Relaxed structures: amorphous SiO2/HfO2 with an oxide layer of 75% Sc and 25% Ce

Each slab has the added oxide between SiO2 below and HfO2 above. Learned potentials melted, quenched and relaxed it. DFT then relaxed only its middle, for up to 12 steps.

A slab (Ce2Hf24O109Sc6Si24), relaxed in r2SCAN:
165
Lattice="10.5 0 0 0 10.5 0 0 0 29" pbc="T T F"
O 0.84 8.941 5.37
O 9.098 7.178 5.612
O 3.725 9.862 5.633
O 5.346 7.885 5.689
O 6.382 10.398 5.824
O 1.665 0.791 5.937
O 8.989 4.465 5.875
O 8.192 1.866 6.03
O 2.261 3.598 6.101
O 4.191 5.452 6.066
O 6.791 5.821 6.09
Si 9.937 8.491 6.149
Si 2.143 9.735 6.074
O 8.937 9.77 6.239
Si 5.168 9.394 6.257
Si 8.383 5.905 6.359
Si 7.77 0.373 6.538
Si 5.375 6.476 6.488
Si 1.586 2.216 6.699
Si 9.028 3.075 6.727
O 0.037 2.566 6.905
Si 2.922 4.879 6.893
O 1.899 6.135 7.132
O 2.336 8.826 7.435
O 10.449 7.977 7.604
Si 1.474 7.513 7.912
O 5.347 9.317 7.886
O 8.534 5.994 7.984
O 7.542 0.557 8.133
O 2.355 1.893 8.086
O 5.153 6.781 8.085
O 8.458 3.424 8.225
O 3.437 4.273 8.324
Si 5.214 8.133 9
Si 2.932 2.97 9.139
Si 8.52 4.809 9.095
O 1.403 7.033 9.455
Si 7.173 10.158 9.498
O 6.736 8.559 9.557
O 4.25 2.247 9.838
O 9.94 5.055 9.833
O 7.237 4.819 10.002
O 8.691 10.103 10.119
Si 0.167 6.416 10.326
O 4.283 7.974 10.294
O 5.939 0.361 10.353
O 2.126 3.528 10.43
O 9.528 7.552 10.57
Si 4.544 1.057 10.888
O 3.09 0.234 10.957
Si 9.602 9.119 11.007
O 0.739 9.376 11.016
Si 6.825 5.071 11.533
O 6.087 6.5 11.619
O 0.829 5.995 11.739
Si 4.657 7.244 11.735
Si 1.774 10.35 11.842
O 3.435 6.237 12.074
O 5.993 3.881 12.194
Sc 2.298 4.375 12.205
O 0.778 1.05 12.262
O 8.201 5.014 12.418
O 4.796 1.361 12.495
O 8.991 9.332 12.476
O 4.734 8.367 12.908
Sc 1.926 7.342 13.02
O 0.612 3.484 13.069
O 2.313 9.483 13.128
Si 10.488 1.991 13.334
O 8.889 2.198 13.379
Sc 7.275 3.358 13.628
Ce 9.955 5.462 13.719
O 0.095 7.692 13.746
O 3.196 2.936 13.91
Si 9.297 8.66 13.902
Si 4.461 1.938 13.974
O 1.648 5.603 14.002
O 8.19 7.516 14.247
Hf 4.02 9.153 14.575
O 5.707 2.663 14.709
O 0.587 1.55 14.803
O 5.301 5.468 14.819
O 4.217 0.649 15.034
O 7.947 4.87 15.021
O 2.747 7.642 15.013
O 9.49 9.768 15.004
Sc 1.651 3.265 15.336
Hf 6.714 6.706 15.282
O 10.493 4.435 15.592
O 5.478 8.264 15.58
O 2.868 4.793 15.966
Si 2.49 6.39 16.047
Sc 10.252 0.417 16.35
Ce 4.953 4.311 16.568
Hf 8.878 4.259 16.734
O 7.064 3.3 16.999
O 2.259 2.44 17.112
O 9.808 2.385 17.087
O 1.255 6.649 17.122
O 6.372 6.298 17.237
O 3.707 6.621 17.17
O 3.6 9.555 17.169
O 0.955 9.563 17.326
O 8.975 6.268 17.359
Hf 4.756 0.651 17.522
O 8.975 9.684 17.541
O 6.214 9.805 17.522
Sc 5.014 8.057 17.748
Hf 10.094 7.99 17.829
O 4.831 2.669 18.027
Hf 6.861 2.78 18.935
O 8.653 4.124 18.877
O 3.461 4.649 18.893
Hf 2.429 6.328 18.947
Hf 2.246 9.667 18.859
Hf 10.03 2.529 19.025
Hf 2.739 2.792 18.973
Hf 7.536 6.241 18.986
Hf 7.628 9.842 18.971
O 3.449 0.782 19.069
O 8.454 1.282 19.169
O 3.455 8.015 19.232
O 8.706 7.933 19.306
O 6.037 0.892 19.404
O 0.889 1.069 19.433
O 0.933 4.078 19.383
O 0.894 7.906 19.418
O 6.226 7.87 19.398
O 6.2 4.604 19.49
O 2.118 2.684 21.096
O 7.366 2.695 21.087
O 2.12 6.19 21.094
O 7.37 6.181 21.087
O 2.116 9.686 21.095
O 7.364 9.683 21.087
O 4.84 2.688 21.282
O 10.092 2.688 21.282
O 4.843 6.187 21.28
O 10.095 6.189 21.287
O 4.839 9.688 21.283
O 10.09 9.688 21.281
Hf 0.709 0.938 21.578
Hf 5.956 0.938 21.57
Hf 0.712 4.438 21.578
Hf 5.963 4.437 21.573
Hf 0.711 7.939 21.58
Hf 5.959 7.938 21.57
Hf 3.378 2.686 22.678
Hf 8.625 2.687 22.671
Hf 3.38 6.186 22.676
Hf 8.624 6.185 22.674
Hf 3.374 9.686 22.678
Hf 8.623 9.686 22.671
O 2.083 0.936 23.049
O 7.333 0.939 23.036
O 2.089 4.439 23.048
O 7.336 4.439 23.049
O 7.334 7.935 23.039
O 4.526 0.937 23.102
O 9.773 0.937 23.1
O 4.53 4.436 23.1
O 9.777 4.435 23.102
O 2.086 7.939 23.051
O 4.528 7.936 23.099
O 9.775 7.939 23.103

A slab (Ce2Hf24O109Sc6Si24), relaxed in r2SCAN:
165
Lattice="10.5 0 0 0 10.5 0 0 0 29" pbc="T T F"
O 9.739 0.756 5.283
O 1.187 9.284 5.413
O 9.006 8.667 5.611
O 8.738 3.546 5.71
O 8.251 6.157 5.694
Si 10.173 9.781 5.869
O 3.973 8.956 6.012
O 6.047 0.08 6.128
O 2.245 6.961 6.07
Si 9.345 2.083 6.194
O 5.645 2.652 6.22
O 3.972 4.904 6.219
O 6.487 8.022 6.281
Si 2.411 8.58 6.285
Si 8.047 7.609 6.408
Si 8.325 4.835 6.632
O 3.032 2.526 6.737
Si 5.438 9.182 6.687
Si 6.451 1.424 6.932
O 0.265 2.458 6.86
Si 4.377 3.445 6.851
Si 2.793 5.747 6.998
O 8.058 1.578 7.054
Si 1.647 2.975 7.492
O 1.712 4.614 7.47
O 6.914 4.845 7.478
O 10.213 9.863 7.49
O 9.506 5.06 7.744
O 2.159 9.079 7.82
O 8.411 7.379 8.017
O 3.34 6.514 8.311
O 5.422 9.258 8.331
O 4.755 3.789 8.411
O 0.404 7.352 8.414
Si 0.667 8.96 8.434
O 5.941 1.275 8.464
Si 9.608 6.411 8.642
O 1.731 2.239 8.921
Si 6.05 4.673 8.859
Si 5.146 0.081 9.241
O 3.553 0.401 9.25
O 5.51 6.002 9.588
Si 2.188 0.967 9.82
Si 3.911 6.28 9.797
O 7.027 3.869 9.856
O 1.025 9.944 9.856
O 9.295 6.125 10.16
O 3.144 4.969 10.409
O 5.593 10.363 10.753
O 3.696 7.506 10.851
O 7.509 1.523 11.01
Si 7.813 3.107 11.033
O 9.383 3.375 11.084
O 10.047 8.339 11.19
O 2.066 1.388 11.325
Si 0.282 9.742 11.495
O 9.934 0.565 11.645
Si 9.405 6.891 11.589
Si 6.628 0.449 11.878
O 4.577 3.242 11.862
Si 3.494 4.435 11.912
Ce 0.367 2.441 12.328
O 7.996 6.957 12.374
O 7.187 3.7 12.486
O 10.23 5.869 12.528
Si 3.636 7.157 12.476
O 4.324 5.669 12.59
O 2.128 4.085 12.716
O 7.26 9.717 12.655
O 1.286 9.578 12.754
O 5.912 1.401 12.984
Si 5.743 3.001 12.985
O 2.157 6.953 13.028
O 4.506 8.126 13.43
Sc 6.561 8.171 13.646
Sc 8.472 5.414 13.75
O 10.206 3.637 14.137
Hf 1.18 5.54 14.079
O 0.637 1.154 14.231
Si 0.921 10.026 14.314
O 5.382 3.608 14.404
O 7.086 6.462 14.666
O 10.151 9.13 14.805
O 9.931 6.054 15.025
O 2.108 9.703 15.391
O 4.972 0.84 15.561
O 1.942 4.265 15.566
Sc 3.778 8.211 15.571
O 1.8 6.947 15.666
O 5.823 8.731 15.663
Hf 0.557 2.706 15.815
Ce 4.215 2.666 15.974
Hf 10.389 7.67 16.175
O 2.291 1.73 16.312
O 4.366 6.473 16.418
Sc 6.624 6.995 16.513
O 10.477 1.024 16.885
O 8.628 7.162 16.973
O 7.383 1.198 17.14
Hf 5.783 0.04 17.172
Sc 2.465 5.691 17.185
Hf 1.874 0.094 17.474
O 10.326 3.738 17.454
O 3.652 9.302 17.525
O 7.081 5.118 17.559
O 3.711 4.008 17.712
O 0.225 9.18 17.705
O 7.367 9.313 17.822
Hf 8.928 0.269 17.978
O 0.501 6.498 17.994
O 4.612 1.472 18.105
Hf 9.008 5.323 18.144
Sc 5.192 5.293 18.417
O 5.806 7.196 18.638
O 3.314 6.439 18.871
O 1.903 1.447 18.98
Hf 3.878 8.245 19.33
O 9.356 1.436 19.411
Hf 0.213 2.834 19.396
Hf 3.635 2.77 19.407
Hf 0.14 7.985 19.419
Hf 7.321 8.197 19.466
O 8.868 6.818 19.552
O 1.986 9.013 19.738
O 9.274 4.234 19.802
O 9.102 9.341 19.785
O 1.982 3.914 19.862
O 5.219 4.025 19.871
O 5.544 9.368 19.879
O 7.255 2.85 21.517
O 0.242 2.852 21.511
O 3.767 2.853 21.514
O 0.257 8.102 21.509
O 3.777 8.104 21.507
O 7.267 8.101 21.512
O 0.258 0.13 21.702
O 3.763 0.131 21.7
O 7.261 0.131 21.709
O 0.26 5.378 21.709
O 3.765 5.379 21.71
O 7.261 5.38 21.715
Hf 2.01 4.271 21.994
Hf 5.513 4.266 22.003
Hf 9.007 4.265 22
Hf 2.011 9.521 21.987
Hf 5.513 9.517 21.99
Hf 9.009 9.516 21.993
Hf 0.254 1.603 23.094
Hf 3.759 1.602 23.095
Hf 7.257 1.603 23.102
Hf 0.263 6.855 23.095
Hf 3.768 6.857 23.095
Hf 7.266 6.857 23.102
O 2.008 0.462 23.512
O 5.505 0.457 23.518
O 9.01 0.457 23.52
O 2.002 2.902 23.461
O 5.507 2.899 23.48
O 9.001 2.9 23.478
O 2.014 5.715 23.518
O 5.512 5.711 23.526
O 9.016 5.71 23.524
O 2.018 8.155 23.458
O 5.518 8.153 23.47
O 9.014 8.152 23.472

A slab (Ce2Hf24O109Sc6Si24), relaxed in r2SCAN:
165
Lattice="10.5 0 0 0 10.5 0 0 0 29" pbc="T T F"
O 0.157 7.94 5.34
O 8.508 2.124 5.372
O 2.84 7.321 5.422
O 8 7.351 5.383
O 0.565 1.267 5.527
O 2.162 9.77 5.536
O 5.884 2.443 5.612
O 5.411 6.386 5.587
O 3.276 1.653 5.743
O 7.429 4.682 5.74
O 9.048 9.944 5.738
Si 1.643 8.293 5.919
Si 9.534 1 6.005
Si 7.337 3.072 6.045
Si 9.2 8.319 5.989
Si 6.974 6.236 6.059
Si 1.981 0.748 6.152
Si 3.934 6.487 6.281
O 3.195 5.057 6.506
Si 4.66 1.943 6.561
O 4.979 0.571 7.377
O 1.437 8.235 7.516
O 9.583 1.3 7.608
O 9.196 7.953 7.592
O 7.467 2.858 7.653
O 4.41 3.12 7.651
O 7.012 6.582 7.66
O 4.149 7.168 7.723
O 1.915 0.639 7.797
Si 3.121 4.091 7.794
O 1.792 3.168 7.926
O 7.395 0.229 8.223
Si 8.22 1.629 8.412
Si 5.835 0.018 8.63
Si 8.152 7.243 8.62
Si 1.863 1.843 8.889
O 5.644 8.925 8.883
Si 4.333 8.029 9.063
Si 1.602 8.295 9.079
O 3.333 4.757 9.242
O 8.644 5.887 9.388
O 3.051 8.995 9.353
O 1.729 6.774 9.624
O 0.341 8.946 9.808
O 3.085 1.605 9.894
O 8.53 2.027 9.94
O 0.6 2.094 9.873
O 8.238 8.312 9.909
O 5.534 0.776 9.999
Si 2.983 5.959 10.217
O 4.304 6.943 10.282
Si 9.834 2.543 10.802
Si 9.641 8.413 10.771
Si 4.245 1.129 10.907
Si 8.869 5.592 10.982
O 9.648 4.165 11.051
O 9.902 6.879 11.41
O 4.706 2.484 11.709
O 2.519 5.45 11.675
O 7.574 5.807 11.925
O 3.867 10.416 11.895
O 9.781 9.307 12.09
O 10.02 1.839 12.229
Si 3.131 5.747 13.128
O 4.046 7.057 13.148
Si 4.384 2.843 13.221
Sc 0.154 0.395 13.353
Sc 3.741 9.143 13.386
O 4.016 4.435 13.51
O 3.043 2.005 13.63
Ce 6.535 6.869 13.676
Ce 10.351 7.804 13.828
O 1.619 9.1 13.83
O 5.604 8.913 14.092
O 1.902 5.944 14.236
O 5.525 2.648 14.326
O 8.573 7.094 14.277
O 9.438 9.954 14.493
Si 2.847 1.35 15.105
O 6.201 5.441 15.097
O 1.283 0.917 15.163
O 3.605 10.355 15.243
Hf 5.081 3.975 15.786
Si 2.348 6.107 15.834
O 3.042 7.592 16.034
Sc 5.606 9.726 15.975
O 0.073 8.291 16.113
Sc 1.734 9.423 16.11
O 3.543 2.311 16.192
O 3.501 5.073 16.206
Sc 8.612 9.625 16.224
O 7.059 0.54 16.274
O 7.028 8.271 16.302
O 1.18 5.91 16.912
O 5.849 3.493 17.573
O 1.701 0.448 17.762
O 9.097 0.536 17.756
O 8.754 5.996 17.826
O 5 8.851 17.806
O 8.877 3.065 17.944
O 5.4 6.178 17.947
Hf 7.157 1.748 17.976
O 1.679 3.095 18.019
Hf 10.48 7.175 18.028
O 1.823 8.345 18.045
O 8.872 8.508 18.016
O 5.221 0.977 18.071
Hf 7.145 7.213 18.123
Hf 3.697 7.316 18.134
Sc 3.382 1.827 18.247
Hf 0.083 1.871 18.327
O 3.359 5.69 19.291
Hf 8.8 4.531 19.371
Hf 5.429 4.555 19.372
O 0.178 5.638 19.424
O 7.173 0.441 19.535
Hf 1.812 4.441 19.471
Hf 1.795 9.755 19.505
Hf 8.889 9.819 19.519
Hf 5.255 9.979 19.488
O 7.109 5.665 19.684
O 3.438 0.418 19.755
O 0.105 0.474 19.816
O 7.014 3.141 19.836
O 3.678 3.2 19.81
O 6.991 8.421 19.807
O 0.014 3.136 19.949
O 0.053 8.372 19.887
O 3.625 8.379 19.904
O 1.819 4.283 21.559
O 5.316 4.29 21.556
O 8.818 4.284 21.554
O 1.82 9.532 21.558
O 5.317 9.539 21.554
O 8.814 9.535 21.555
O 5.316 1.762 21.749
O 8.817 7.007 21.745
O 1.817 1.754 21.75
O 8.818 1.757 21.751
O 1.817 7.004 21.752
O 5.317 7.012 21.755
Hf 0.068 2.871 22.04
Hf 3.566 2.875 22.04
Hf 7.067 2.876 22.037
Hf 0.068 8.121 22.037
Hf 3.565 8.124 22.042
Hf 7.068 8.126 22.038
Hf 1.816 0.285 23.142
Hf 5.316 0.289 23.139
Hf 8.815 0.286 23.14
Hf 1.816 5.535 23.144
Hf 5.316 5.538 23.143
Hf 8.816 5.537 23.137
O 0.067 4.241 23.511
O 3.568 4.242 23.515
O 7.067 4.243 23.511
O 0.065 9.491 23.509
O 3.568 9.493 23.515
O 7.067 9.493 23.513
O 0.067 1.432 23.569
O 3.566 1.434 23.566
O 7.066 1.436 23.564
O 0.064 6.683 23.566
O 3.564 6.684 23.57
O 7.07 6.686 23.565

A slab (Ce2Hf24O109Sc6Si24), relaxed in r2SCAN:
165
Lattice="10.5 0 0 0 10.5 0 0 0 29" pbc="T T F"
O 2.934 7.616 5.128
O 2.021 5.082 5.282
O 2.283 10.496 5.497
O 10.009 3.853 5.647
O 4.697 5.555 5.687
Si 3.159 6.142 5.812
O 1.854 2.555 5.902
O 7.084 4.106 5.903
Si 2.674 8.983 6.01
Si 1.091 3.98 6.08
O 6.705 0.15 6.261
Si 2.622 1.268 6.48
O 4.266 1.364 6.468
Si 8.585 3.684 6.494
O 9.384 10.019 6.457
Si 6.032 5.204 6.577
O 4.204 9.258 6.588
O 8.49 2.088 6.838
O 6.965 6.523 6.83
O 1.292 8.655 6.842
Si 5.177 0.056 6.867
Si 8.154 0.487 6.988
O 9.471 7.399 7.06
Si 10.236 8.835 7.253
O 2.877 6.383 7.4
O 1.141 4.42 7.647
O 8.774 4.814 7.674
Si 8.352 6.4 7.693
O 2.164 1.002 8.04
O 5.543 4.683 8.05
O 5.476 10.496 8.43
Si 2.068 5.465 8.463
O 8.065 0.122 8.566
O 10.206 9.215 8.834
O 3.92 2.568 9.111
Si 4.612 4.067 9.246
O 8.261 6.749 9.272
Si 2.505 1.814 9.396
O 3.263 4.921 9.406
O 1.175 6.295 9.527
Si 9.16 10.117 9.643
O 6.352 8.259 9.755
Si 5.504 9.611 9.776
O 3.993 9.055 9.982
O 1.302 2.709 10.086
O 9.826 0.963 10.177
O 2.488 0.597 10.454
Si 7.718 7.706 10.464
O 5.537 4.124 10.577
O 8.542 9.105 10.724
O 1.631 8.462 10.932
Si 2.77 9.558 10.857
O 5.992 0.092 10.979
Si 0.097 2.079 11.035
Si 1.072 6.916 11.033
O 10.093 6.933 11.583
O 9.628 3.022 11.886
O 7.494 6.991 11.908
O 4.065 2.485 12.008
Si 5.377 3.387 12.022
O 1.931 6.102 12.185
O 0.731 1.224 12.314
O 6.583 2.331 12.31
Si 6.567 0.701 12.37
O 3.21 9.983 12.385
O 5.015 8.016 12.563
O 8.046 0.315 12.833
Sc 2.587 1.628 12.816
O 5.277 4.489 13.231
Si 4.451 9.319 13.216
Sc 6.017 6.449 13.274
Sc 9.217 6.962 13.331
O 5.477 0.094 13.496
O 2.235 3.794 13.535
Si 1.799 5.368 13.636
Ce 9.448 1.702 13.728
O 0.311 5.622 14.382
O 7.688 6.227 14.471
O 9.6 8.464 14.509
O 3.746 9.183 14.647
O 2.948 5.937 14.666
O 3.002 1.596 14.752
Sc 3.881 3.686 14.808
O 7.923 2.193 15.063
O 5.346 7.013 15.177
O 0.1 3.053 15.289
O 0.21 0.398 15.409
O 5.365 2.301 15.597
Sc 4.416 0.373 15.706
Hf 3.428 7.576 15.908
Si 6.809 1.766 16.105
O 1.506 8.088 16.147
Hf 10.335 9.068 16.157
O 6.538 0.131 16.301
Hf 10.314 4.748 16.292
Hf 6.897 6.469 16.317
Ce 1.461 1.829 16.508
O 2.741 3.828 16.503
O 8.433 4.895 16.823
O 5.614 4.942 16.916
O 3.976 9.26 17.044
O 8.582 7.868 17.07
O 3.455 1.263 17.299
O 7.29 2.199 17.591
O 6.084 7.91 17.57
O 0.293 6.177 17.772
O 3.291 6.576 17.763
Hf 7.347 9.493 17.818
O 0.26 3.392 17.868
O 9.257 10.193 17.927
Sc 3.749 4.597 17.991
O 1.371 10.247 18.037
Hf 6.958 4.036 18.201
Hf 3.315 10.253 18.555
O 7.217 6.099 18.695
Hf 9.156 6.857 18.895
O 5.128 3.542 19.007
Hf 1.757 6.841 19.087
O 5.671 9.714 19.146
O 0.111 8.191 19.431
Hf 5.907 7.446 19.587
Hf 0.028 10.345 19.553
O 2.331 5.009 19.694
O 7.807 8.488 19.7
Hf 0.009 3.183 19.807
O 2.949 8.404 19.803
O 1.325 1.58 19.914
O 4.001 1.09 20.005
O 9.245 1.575 19.988
O 9.678 5.131 20.005
O 7.432 4.018 20.171
O 4.784 5.7 20.728
Hf 5.521 0.045 20.936
Hf 5.583 3.683 20.932
O 7.095 6.76 21.219
O 6.415 1.856 21.295
O 5.066 8.285 21.403
O 1.539 10.093 21.401
O 1.174 3.449 21.527
O 1.393 6.709 21.541
O 9.55 10.068 21.525
Hf 2.751 1.457 21.663
Hf 8.356 1.314 21.816
O 3.799 3.275 21.816
Hf 2.693 5.069 21.841
Hf 8.389 5.137 21.781
O 9.436 6.927 21.779
Hf 2.982 8.493 21.85
O 9.045 3.232 22.02
O 3.977 10.417 22.088
Hf 8.052 8.436 22.186
O 7.049 10.23 22.184
O 6.48 4.649 22.561
Hf 5.607 6.513 22.64
O 3.611 6.66 22.901
Hf 0.357 10.166 23.114
Hf 0.182 3.281 23.221
Hf 0.296 6.819 23.24
O 1.57 1.498 23.326
O 9.565 1.316 23.508
O 1.562 4.924 23.549
O 1.651 8.545 23.48
O 9.586 5.107 23.561
O 6.882 7.64 23.591
O 9.623 8.577 23.665

A slab (Ce2Hf24O109Sc6Si24), relaxed in r2SCAN:
165
Lattice="10.5 0 0 0 10.5 0 0 0 29" pbc="T T F"
O 0.076 7.246 5.234
O 2.615 6.814 5.41
O 3.907 4.44 5.814
O 7.717 6.801 5.763
O 5.443 2.107 5.9
O 1.752 9.341 5.876
O 6.523 4.466 5.951
Si 1.427 7.761 5.985
O 3.986 0.092 6.06
O 5.176 6.732 6.052
Si 3.738 6.014 6.242
Si 9.23 7.217 6.163
O 6.92 10.473 6.246
O 9.103 8.836 6.349
Si 5.208 3.607 6.377
Si 6.545 5.991 6.519
Si 5.449 0.635 6.58
Si 2.524 10.424 6.807
O 1.488 1.186 7.033
Si 8.323 10.082 7.016
O 9.348 0.839 7.218
O 10.342 3.313 7.247
O 9.539 5.99 7.207
O 1.266 7.563 7.602
Si 0.108 1.765 7.728
O 3.376 6.123 7.827
O 5.057 3.62 7.994
Si 10.142 4.735 8.028
O 5.37 0.556 8.199
O 6.45 5.825 8.17
O 2.964 9.984 8.326
O 7.96 9.428 8.443
O 1.083 5.178 8.638
Si 2.001 6.512 8.598
Si 5.653 4.68 9.057
Si 4.172 0.146 9.205
O 9.028 4.528 9.169
O 0.567 1.813 9.255
O 6.808 3.577 9.63
O 3.285 1.512 9.797
Si 8.499 9.246 10.014
O 2.235 7.076 10.067
Si 1.823 2.039 10.283
Si 8.162 3.979 10.412
O 5.027 5.308 10.387
O 9.164 7.787 10.447
O 4.51 9.714 10.451
O 9.541 10.391 10.548
O 1.629 3.585 10.823
O 1.379 9.463 10.796
O 7.208 9.454 10.935
O 10.328 5.489 11.107
O 9.326 3.181 11.283
Si 1.88 8.027 11.312
Si 0.34 10.468 11.536
O 1.186 1.33 11.596
Si 0.255 4.008 11.608
O 7.366 4.702 11.711
Si 9.791 6.891 11.692
Si 5.652 4.672 11.788
O 5.114 3.172 11.895
Si 4.173 9.458 12.056
O 3.159 8.21 12.244
O 0.675 7.535 12.257
Si 6.842 9.705 12.476
O 3.706 0.333 12.709
O 5.507 8.857 12.733
O 6.531 0.769 12.85
O 8.9 6.641 12.99
O 5.305 5.522 13.072
O 10.489 10.269 13.116
Sc 4.802 1.853 13.222
O 0.376 4.003 13.226
O 7.931 9.371 13.602
O 9.1 1.949 13.896
Ce 8.504 4.132 14.068
Si 10.258 0.847 14.34
Sc 7.495 0.801 14.675
O 3.753 3.039 14.66
Sc 4.256 5.302 14.684
Sc 8.658 7.793 14.664
O 1.081 1.594 14.826
O 6.712 2.764 14.812
O 2.23 5.576 14.807
Hf 1.586 3.522 14.973
O 7.813 5.857 15.138
O 9.361 0.118 15.509
O 4.806 7.037 15.491
O 5.801 0.578 15.806
O 10.022 4.045 15.874
O 10.247 8.034 15.93
O 2.521 9.285 16.022
Ce 1.856 7.34 16.085
O 7.397 8.365 16.16
Hf 5.178 2.544 16.314
O 5.403 4.584 16.29
Hf 6.367 6.392 16.469
O 2.274 3.677 16.77
Sc 6.022 9.515 17.155
Sc 9.454 9.512 17.26
O 3.723 1.327 17.457
O 3.466 6.356 17.724
O 0.508 0.436 17.816
Hf 9.627 4.477 17.819
O 0.629 5.96 17.804
Hf 2.462 10.201 17.754
O 7.864 5.533 17.853
O 7.648 10.45 17.897
O 6.024 2.421 18.171
O 6.105 7.631 18.186
Hf 2.425 4.697 18.415
O 1.494 8.488 18.411
O 8.975 2.701 18.506
O 4.151 9.191 18.506
O 9.158 8.156 18.888
O 0.733 3.647 18.992
Hf 7.535 1.43 19.218
O 3.8 3.682 19.301
Hf 4.217 7.299 19.293
Hf 0.359 1.714 19.368
Hf 4.239 1.823 19.381
Hf 7.638 6.819 19.398
Hf 0.43 7.189 19.43
O 2.325 0.887 19.76
O 9.376 5.767 19.912
O 9.3 0.626 19.996
O 5.802 0.654 19.992
O 5.764 6.083 19.984
O 2.303 6.194 19.963
O 0.562 1.916 21.578
O 4.053 1.915 21.577
O 7.559 1.911 21.575
O 0.565 7.163 21.559
O 4.048 7.164 21.56
O 7.559 7.157 21.556
O 0.56 4.634 21.77
O 4.06 4.635 21.771
O 7.56 4.629 21.761
O 0.563 9.888 21.76
O 4.059 9.888 21.761
O 7.56 9.884 21.754
Hf 5.811 5.745 22.044
Hf 9.31 5.745 22.044
Hf 2.31 5.751 22.049
Hf 2.31 0.507 22.058
Hf 5.811 0.501 22.053
Hf 9.312 0.501 22.053
Hf 0.562 8.411 23.145
Hf 4.059 8.413 23.146
Hf 7.561 8.41 23.14
Hf 0.56 3.164 23.165
Hf 4.06 3.165 23.164
Hf 7.56 3.162 23.161
O 2.309 1.869 23.54
O 5.811 1.866 23.53
O 9.31 1.864 23.533
O 2.309 7.118 23.524
O 5.809 7.117 23.511
O 9.312 7.114 23.512
O 2.31 4.313 23.583
O 5.813 4.311 23.583
O 9.307 4.309 23.582
O 2.311 9.561 23.577
O 5.812 9.557 23.572
O 9.309 9.554 23.57
